Relaxed structures: P63/mmc Pt2B(0001) on F-43m AlSb(111)A

9 cells of Pt2B(0001) on 4 of AlSb(111)A, with [1-210] along [10-1]; the film is strained by −0.6% and −0.6% in the plane and +0.8% along its normal. The learned potential PET-MAD placed the film on the substrate, for up to three pairs of terminations. DFT then relaxed up to 6 Å on each side of the interface, with the rest of the substrate held and the rest of the film rigid, and the same atoms of each slab alone.

The interface (28 Al, 27 B, 54 Pt and 28 Sb atoms), relaxed in r2SCAN+rVV10:
137
Lattice="8.7189 0 0 -4.3594 7.5508 0 0 0 51.2" pbc="T T F"
Al 0.002 5.039 6.513
Sb 4.36 2.517 7.248
Sb 0.002 2.628 7.623
Sb -2.088 6.24 7.626
Sb 2.092 6.245 7.623
Al 0.003 0.008 8.181
Al 4.361 0.185 8.504
Al 2.34 3.688 8.499
Al 6.38 3.685 8.499
Sb 0.001 0 10.956
Sb 2.188 3.77 11.149
Sb 6.532 3.77 11.149
Sb 4.36 0.008 11.153
Al 2.18 1.258 11.975
Al 6.539 1.258 11.975
Al 0 5.034 11.975
Al 4.359 5.034 11.975
Sb 2.18 1.258 14.645
Sb 6.539 1.258 14.645
Sb 0 5.034 14.645
Sb 4.359 5.034 14.645
Al 0 2.517 15.535
Al 4.359 2.517 15.535
Al -2.18 6.292 15.535
Al 2.18 6.292 15.535
Sb 0 2.517 18.204
Sb 4.359 2.517 18.204
Sb -2.18 6.292 18.204
Sb 2.18 6.292 18.204
Al 0 0 19.094
Al 4.359 0 19.094
Al -2.18 3.775 19.094
Al 2.18 3.775 19.094
Sb 0 0 21.764
Sb 4.359 0 21.764
Sb -2.18 3.775 21.764
Sb 2.18 3.775 21.764
Al 2.18 1.258 22.654
Al 6.539 1.258 22.654
Al 0 5.034 22.654
Al 4.359 5.034 22.654
Sb 2.13 1.232 25.331
Sb 6.592 1.26 25.311
Sb 4.383 5.108 25.33
Sb 0.008 5.057 25.383
Al 4.354 2.533 25.907
Al 0 2.553 26.297
Al 2.184 6.319 26.27
Al -2.148 6.296 26.368
Sb 4.399 2.462 28.527
Sb -0.016 2.105 28.977
Sb 2.43 6.41 28.967
Sb -2.752 6.567 29.038
Al 2.176 3.723 29.309
Al -2.117 3.834 29.29
Al -0.072 7.427 29.285
Pt 4.349 2.472 31.309
Pt 1.45 2.497 31.42
Pt 7.25 2.479 31.39
Pt 2.884 4.967 31.433
Pt 5.796 4.993 31.398
Pt -1.474 7.512 31.386
Pt 1.441 7.51 31.388
Pt -0.036 5.005 31.468
Pt 4.339 7.514 31.513
B 4.336 0.805 32.782
B -0.023 3.349 32.835
B 2.892 3.315 32.82
B 5.787 3.32 32.788
B -1.449 5.82 32.843
B 1.41 5.822 32.836
B 1.403 0.812 32.879
B 7.256 0.796 32.883
B 4.316 5.855 32.882
Pt 4.317 2.492 34.148
Pt 1.393 2.504 34.186
Pt 7.216 2.503 34.169
Pt 2.847 5.019 34.196
Pt 5.762 5.023 34.175
Pt -1.511 7.527 34.166
Pt 1.397 7.527 34.167
Pt -0.043 5.011 34.257
Pt 4.309 7.531 34.281
Pt 1.672 0.675 36.607
Pt 4.578 0.675 36.607
Pt 7.485 0.675 36.607
Pt 0.219 3.192 36.607
Pt 3.125 3.192 36.607
Pt 6.032 3.192 36.607
Pt -1.234 5.709 36.607
Pt 1.672 5.709 36.607
Pt 4.578 5.709 36.607
B -1.234 2.353 38.005
B 1.672 2.353 38.005
B 4.578 2.353 38.005
B -2.687 4.87 38.005
B 0.219 4.87 38.005
B 3.125 4.87 38.005
B -4.14 7.387 38.005
B -1.234 7.387 38.005
B 1.672 7.387 38.005
Pt 1.672 0.675 39.403
Pt 4.578 0.675 39.403
Pt 7.485 0.675 39.403
Pt 0.219 3.192 39.403
Pt 3.125 3.192 39.403
Pt 6.032 3.192 39.403
Pt -1.234 5.709 39.403
Pt 1.672 5.709 39.403
Pt 4.578 5.709 39.403
Pt -1.235 2.358 41.79
Pt 1.671 2.358 41.79
Pt 4.577 2.358 41.79
Pt -2.688 4.875 41.79
Pt 0.218 4.875 41.79
Pt 3.124 4.875 41.79
Pt -4.141 7.392 41.79
Pt -1.235 7.392 41.79
Pt 1.671 7.392 41.79
B 1.675 0.679 43.251
B 4.581 0.679 43.251
B 7.488 0.679 43.251
B 0.222 3.196 43.251
B 3.128 3.196 43.251
B 6.035 3.196 43.251
B -1.231 5.713 43.251
B 1.675 5.713 43.251
B 4.581 5.713 43.251
Pt -1.23 2.353 44.608
Pt 1.677 2.353 44.608
Pt 4.583 2.353 44.608
Pt -2.683 4.87 44.608
Pt 0.223 4.87 44.608
Pt 3.13 4.87 44.608
Pt -4.136 7.387 44.608
Pt -1.23 7.387 44.608
Pt 1.677 7.387 44.608

The strained slab of P63/mmc Pt2B(0001) alone (27 B and 54 Pt atoms), relaxed in r2SCAN+rVV10:
81
Lattice="8.7189 0 0 -4.3594 7.5508 0 0 0 26.88" pbc="T T F"
Pt 1.402 2.504 6.825
Pt 4.308 2.504 6.825
Pt 7.214 2.503 6.825
Pt -0.051 5.02 6.824
Pt 2.855 5.02 6.825
Pt 5.761 5.02 6.824
Pt -1.504 7.537 6.825
Pt 1.402 7.538 6.825
Pt 4.309 7.537 6.825
B 1.417 0.818 8.196
B 4.323 0.818 8.196
B 7.23 0.818 8.195
B -0.037 3.335 8.195
B 2.869 3.335 8.195
B 5.777 3.335 8.195
B -1.489 5.852 8.195
B 1.416 5.852 8.195
B 4.323 5.853 8.195
Pt 1.406 2.502 9.66
Pt 4.312 2.503 9.659
Pt 7.218 2.503 9.66
Pt -0.047 5.019 9.66
Pt 2.859 5.02 9.659
Pt 5.765 5.021 9.659
Pt -1.501 7.536 9.66
Pt 1.405 7.536 9.66
Pt 4.311 7.537 9.66
Pt 1.436 0.815 12.044
Pt 4.342 0.815 12.044
Pt 7.249 0.815 12.044
Pt -0.017 3.332 12.044
Pt 2.889 3.332 12.044
Pt 5.795 3.332 12.044
Pt -1.47 5.848 12.044
Pt 1.436 5.848 12.044
Pt 4.342 5.848 12.044
B 1.436 2.493 13.441
B 4.342 2.493 13.441
B 7.249 2.493 13.441
B -0.017 5.009 13.441
B 2.889 5.009 13.441
B 5.795 5.009 13.441
B -1.47 7.526 13.441
B 1.436 7.526 13.441
B 4.342 7.526 13.441
Pt 1.436 0.815 14.839
Pt 4.342 0.815 14.839
Pt 7.249 0.815 14.839
Pt -0.017 3.332 14.839
Pt 2.889 3.332 14.839
Pt 5.795 3.332 14.839
Pt -1.47 5.848 14.839
Pt 1.436 5.848 14.839
Pt 4.342 5.848 14.839
Pt 1.435 2.497 17.226
Pt 4.341 2.497 17.226
Pt 7.248 2.497 17.226
Pt -0.018 5.014 17.226
Pt 2.888 5.014 17.226
Pt 5.795 5.014 17.226
Pt -1.471 7.531 17.226
Pt 1.435 7.531 17.226
Pt 4.341 7.531 17.226
B 1.439 0.818 18.688
B 4.345 0.818 18.688
B 7.251 0.818 18.688
B -0.014 3.335 18.688
B 2.892 3.335 18.688
B 5.798 3.335 18.688
B -1.467 5.852 18.688
B 1.439 5.852 18.688
B 4.345 5.852 18.688
Pt 1.44 2.492 20.045
Pt 4.347 2.492 20.045
Pt 7.253 2.492 20.045
Pt -0.013 5.009 20.045
Pt 2.894 5.009 20.045
Pt 5.8 5.009 20.045
Pt -1.466 7.526 20.045
Pt 1.44 7.526 20.045
Pt 4.347 7.526 20.045

The interface (28 Al, 27 B, 54 Pt and 28 Sb atoms), relaxed in r2SCAN+rVV10:
137
Lattice="8.7189 0 0 -4.3594 7.5508 0 0 0 51.84" pbc="T T F"
Sb 4.359 2.458 6.752
Sb -2.126 6.327 6.757
Sb 2.126 6.329 6.759
Al 4.357 0.007 7.92
Al 2.756 4.11 7.991
Al 5.966 4.109 7.993
Al 4.362 6.901 7.992
Sb 0.003 0.021 10.582
Sb 4.361 0.006 10.599
Sb -2.167 3.775 10.582
Sb 2.175 3.778 10.582
Al 2.193 1.262 11.469
Al 6.529 1.259 11.469
Al 4.364 5.043 11.479
Al 0.002 5.053 11.468
Sb 2.18 1.258 14.148
Sb 6.539 1.258 14.148
Sb 0 5.034 14.148
Sb 4.359 5.034 14.148
Al 0 2.517 15.038
Al 4.359 2.517 15.038
Al -2.18 6.292 15.038
Al 2.18 6.292 15.038
Sb 0 2.517 17.707
Sb 4.359 2.517 17.707
Sb -2.18 6.292 17.707
Sb 2.18 6.292 17.707
Al 0 0 18.597
Al 4.359 0 18.597
Al -2.18 3.775 18.597
Al 2.18 3.775 18.597
Sb 0 0 21.267
Sb 4.359 0 21.267
Sb -2.18 3.775 21.267
Sb 2.18 3.775 21.267
Al 2.18 1.258 22.157
Al 6.539 1.258 22.157
Al 0 5.034 22.157
Al 4.359 5.034 22.157
Sb 2.18 1.258 24.826
Sb 6.539 1.258 24.826
Sb 0 5.034 24.826
Sb 4.359 5.034 24.826
Al 0.006 2.514 25.726
Al 4.351 2.511 25.734
Al 2.176 6.327 25.742
Al -2.185 6.301 25.807
Al 2.175 3.725 27.373
Sb -0.297 2.291 28.409
Sb 4.622 2.293 28.427
Sb 2.154 6.276 28.441
Sb -2.218 6.389 28.497
Al -2.192 3.938 29.579
Al 0.005 7.366 29.786
Al 4.282 7.379 29.796
Sb 2.127 3.15 30.053
Pt 4.996 1.322 31.928
Pt 7.946 1.323 31.929
Pt 2.109 6.421 31.909
Pt 2.114 1.398 32.028
Pt 6.479 3.877 32.017
Pt -0.756 6.42 32.004
Pt 4.984 6.431 32.033
Pt 0.663 3.89 32.117
Pt 3.569 3.884 32.133
B 6.477 0.539 33.314
B 0.648 0.531 33.42
B 3.576 0.52 33.407
B -0.804 3.025 33.433
B 5.028 3.033 33.445
B -2.263 5.574 33.416
B 0.673 5.598 33.418
B 3.542 5.596 33.421
B 2.11 3.052 33.552
Pt 2.145 1.329 34.772
Pt 5.069 1.332 34.768
Pt 7.934 1.343 34.782
Pt -2.223 3.876 34.772
Pt 0.668 3.899 34.844
Pt -0.765 6.387 34.798
Pt 2.127 6.42 34.803
Pt 5.013 6.396 34.817
Pt 3.594 3.897 34.851
Pt 0.464 0.715 37.207
Pt 3.371 0.715 37.207
Pt 6.277 0.715 37.207
Pt -0.989 3.232 37.207
Pt 1.917 3.232 37.207
Pt 4.824 3.232 37.207
Pt -2.442 5.749 37.207
Pt 0.464 5.749 37.207
Pt 3.371 5.749 37.207
B 1.917 1.554 38.605
B 4.824 1.554 38.605
B 7.73 1.554 38.605
B 0.464 4.071 38.605
B 3.371 4.071 38.605
B 6.277 4.071 38.605
B -0.989 6.588 38.605
B 1.917 6.588 38.605
B 4.824 6.588 38.605
Pt 0.464 0.715 40.003
Pt 3.371 0.715 40.003
Pt 6.277 0.715 40.003
Pt -0.989 3.232 40.003
Pt 1.917 3.232 40.003
Pt 4.824 3.232 40.003
Pt -2.442 5.749 40.003
Pt 0.464 5.749 40.003
Pt 3.371 5.749 40.003
Pt 1.921 1.557 42.39
Pt 4.827 1.557 42.39
Pt 7.733 1.557 42.39
Pt 0.468 4.074 42.39
Pt 3.374 4.074 42.39
Pt 6.28 4.074 42.39
Pt -0.985 6.591 42.39
Pt 1.921 6.591 42.39
Pt 4.827 6.591 42.39
B 0.469 0.714 43.852
B 3.375 0.714 43.852
B 6.282 0.714 43.852
B -0.984 3.231 43.852
B 1.922 3.231 43.852
B 4.829 3.231 43.852
B -2.437 5.748 43.852
B 0.469 5.748 43.852
B 3.376 5.748 43.852
Pt 1.92 1.55 45.208
Pt 4.826 1.55 45.208
Pt 7.732 1.55 45.208
Pt 0.466 4.067 45.208
Pt 3.373 4.067 45.208
Pt 6.279 4.067 45.208
Pt -0.987 6.584 45.208
Pt 1.92 6.584 45.208
Pt 4.826 6.584 45.208
